Relaxed structures: Cu4Ga3AlSe8

One point defect at a time was put into Cu4Ga3AlSe8: Al-on-Cu antisite (site 4 of 4); Se vacancy (site 4 of 8); Se vacancy (site 7 of 8). The perfect cell has 32 atoms. Its lattice was held, and the atoms relaxed.

Cu4Ga3AlSe8 (P1), relaxed in PBEsol:
32
Lattice="-2.7828 -6.1924 0.0064 8.349 -6.1914 0.0075 2.7821 -1.1769 9.9455" pbc="T T T"
Cu 2.78 -6.193 0.011
Cu 8.346 -6.193 0.011
Se 4.197 -10.53 0.645
Se 1.414 -4.338 0.638
Cu 5.565 -8.669 1.259
Cu 2.782 -2.477 1.252
Se -1.387 -6.813 1.841
Se 4.179 -6.812 1.842
Al -0.005 -4.945 2.49
Al 5.56 -4.945 2.49
Se 6.924 -9.288 3.119
Se 4.141 -3.097 3.113
Ga 2.779 -7.415 3.739
Ga 8.345 -7.414 3.739
Se 1.376 -5.534 4.377
Se 6.942 -5.533 4.378
Cu 5.553 -9.886 4.983
Cu 2.77 -3.694 4.976
Se 4.211 -8.023 5.603
Se 1.428 -1.831 5.596
Cu -0.016 -6.157 6.219
Cu 5.55 -6.156 6.219
Se 6.946 -10.507 6.81
Se 4.163 -4.315 6.804
Ga 2.773 -8.626 7.471
Ga 8.338 -8.626 7.472
Se 1.335 -6.763 8.084
Se 6.901 -6.762 8.084
Ga 5.553 -11.095 8.715
Ga 2.77 -4.903 8.708
Se 4.167 -9.211 9.376
Se 9.733 -9.211 9.377

A neutral Al-on-Cu antisite (site 4 of 4) in Cu4Ga3AlSe8 (P1), 32-atom cell, relaxed in PBEsol:
32
Lattice="-2.7828 -6.1924 0.0064 8.349 -6.1914 0.0075 2.7821 -1.1769 9.9455" pbc="T T T"
Cu -2.744 -6.172 0.042
Se 4.217 -10.495 0.617
Se 1.458 -4.392 0.677
Al 5.642 -8.618 1.215
Cu 2.791 -2.536 1.282
Se -1.345 -6.845 1.816
Se 4.248 -6.777 1.796
Al 0.014 -4.994 2.48
Al 5.619 -4.92 2.531
Se 6.945 -9.286 3.136
Se 4.093 -3.212 3.126
Ga 2.668 -7.403 3.758
Ga 8.421 -7.342 3.768
Se 1.25 -5.461 4.442
Se 6.938 -5.526 4.413
Cu 5.5 -9.846 4.977
Cu 2.746 -3.721 5.009
Se 4.184 -8.01 5.634
Se 1.448 -1.843 5.639
Cu 5.534 -6.176 6.206
Cu -0.056 -6.167 6.262
Se 6.941 -10.49 6.756
Se 4.194 -4.323 6.771
Ga 8.262 -8.581 7.427
Ga 2.776 -8.64 7.482
Se 1.316 -6.787 8.078
Se 6.859 -6.735 8.075
Ga 5.494 -11.024 8.625
Ga 2.861 -5.001 8.686
Se 9.8 -9.194 9.301
Se 4.119 -9.202 9.426
Cu 5.572 -7.417 9.928

A neutral Se vacancy (site 4 of 8) in Cu4Ga3AlSe8 (P1), 32-atom cell, relaxed in PBEsol:
31
Lattice="-2.7828 -6.1924 0.0064 8.349 -6.1914 0.0075 2.7821 -1.1769 9.9455" pbc="T T T"
Cu -2.706 -6.246 0.023
Se 1.412 -4.34 0.626
Se 4.248 -10.603 0.655
Cu 5.545 -8.684 1.209
Cu 2.833 -2.551 1.365
Se 4.201 -6.818 1.831
Se -1.367 -6.866 1.887
Al -0.025 -4.96 2.47
Al 5.871 -5.229 2.632
Se 6.925 -9.271 3.058
Se 4.322 -3.288 3.125
Ga 7.892 -6.959 3.582
Ga 2.765 -7.458 3.686
Se 1.381 -5.557 4.348
Cu 2.669 -3.586 4.841
Cu 5.892 -9.52 5.116
Se 1.235 -1.73 5.377
Se 4.19 -8.031 5.603
Cu -0.04 -6.267 6.147
Cu 5.249 -6.22 6.625
Se 4.069 -4.229 6.744
Se 7.004 -10.565 6.856
Ga 8.407 -8.621 7.37
Ga 2.776 -8.647 7.519
Se 1.328 -6.779 8.044
Se 6.951 -6.774 8.086
Ga 2.751 -4.908 8.696
Ga 5.576 -11.1 8.771
Se 9.733 -9.201 9.339
Se 4.167 -9.233 9.436
Cu 5.569 -7.365 9.938

A neutral Se vacancy (site 7 of 8) in Cu4Ga3AlSe8 (P1), 32-atom cell, relaxed in PBEsol:
31
Lattice="-2.7828 -6.1924 0.0064 8.349 -6.1914 0.0075 2.7821 -1.1769 9.9455" pbc="T T T"
Cu 2.777 -6.131 0.017
Cu -2.674 -6.203 0.074
Se 4.2 -10.575 0.639
Se 1.436 -4.257 0.674
Cu 5.255 -8.517 0.869
Cu 2.765 -2.356 1.291
Se 4.148 -6.749 1.874
Se -1.304 -6.632 1.951
Al 5.601 -4.936 2.553
Al -0.003 -4.601 2.616
Se 4.143 -3.092 3.129
Ga 8.37 -8.064 3.471
Ga 2.743 -7.401 3.756
Se 7.042 -5.836 4.224
Se 1.396 -5.478 4.41
Cu 2.796 -3.656 5.038
Cu 5.131 -10.179 5.33
Se 4.236 -8.03 5.59
Se 1.416 -1.809 5.572
Cu 5.655 -6.136 6.128
Cu -0.01 -6.154 6.208
Se 6.951 -10.499 6.804
Se 4.229 -4.338 6.807
Ga 8.368 -8.594 7.448
Ga 2.799 -8.621 7.48
Se 1.351 -6.758 8.079
Se 6.906 -6.743 8.082
Ga 5.551 -11.071 8.721
Ga 2.81 -4.908 8.706
Se 4.184 -9.17 9.399
Se 9.79 -9.181 9.374
